Relaxed point defects in ScAlTe3 (Cmc21)

Each is one defect in a periodic cell, named by the atoms that it adds and removes. Nearby atoms may have rearranged, and its site needn't be the most stable one. Unless it was free, the lattice is the bulk crystal's, which may come from another functional.

One Te vacancy (Al12Sc12Te35), relaxed in HSE06+D3(BJ):
59
Lattice="12.2443 0 0 -18.3665 10.6318 0 0 0 13.5442" pbc="T T T"
Te -12.244 9.387 0.005
Te -8.173 9.421 0.013
Te -4.072 9.421 0.013
Te 0 2.158 0.19
Te 4.138 2.124 0.27
Te 8.107 2.124 0.27
Al -10.201 8.107 1.023
Al -2.043 8.107 1.023
Al -6.122 8.162 1.044
Sc -6.122 3.631 1.626
Sc -2.058 3.475 1.669
Sc 2.058 3.475 1.669
Te -8.151 4.87 3.23
Te -4.093 4.87 3.23
Te 0 4.779 3.265
Te 2.226 1.233 3.449
Te 10.018 1.233 3.449
Te -14.268 8.456 3.553
Te -10.221 8.456 3.553
Te -6.122 8.547 3.571
Al 4.564 2.462 4.279
Al 7.681 2.462 4.279
Al 0 2.406 4.405
Sc -12.244 7.108 5.026
Sc -8.146 7.165 5.023
Sc -4.098 7.165 5.023
Te -6.122 5.824 6.641
Te -2.064 5.794 6.617
Te 2.064 5.794 6.617
Te 4.152 2.206 6.831
Te 8.093 2.206 6.831
Te -12.244 9.425 6.783
Te -16.316 9.457 6.803
Te -8.173 9.457 6.803
Te 0 2.144 6.95
Al -10.202 8.131 7.791
Al -2.042 8.131 7.791
Al -6.122 8.166 7.802
Sc -2.082 3.462 8.362
Sc 2.082 3.462 8.362
Sc 6.122 3.478 8.417
Te -8.166 4.782 10.04
Te -4.078 4.782 10.04
Te 0 4.792 9.952
Te -2.071 1.199 10.201
Te 2.071 1.199 10.201
Te 6.122 1.174 10.199
Te -14.269 8.444 10.323
Te -10.22 8.444 10.323
Te -6.122 8.462 10.336
Al 0 2.482 11.189
Al -4.109 2.459 11.258
Al 4.109 2.459 11.258
Sc -8.181 7.131 11.771
Sc -4.063 7.131 11.771
Sc 0 7.076 11.775
Te -6.122 5.825 13.374
Te -2.046 5.767 13.388
Te 2.046 5.767 13.388
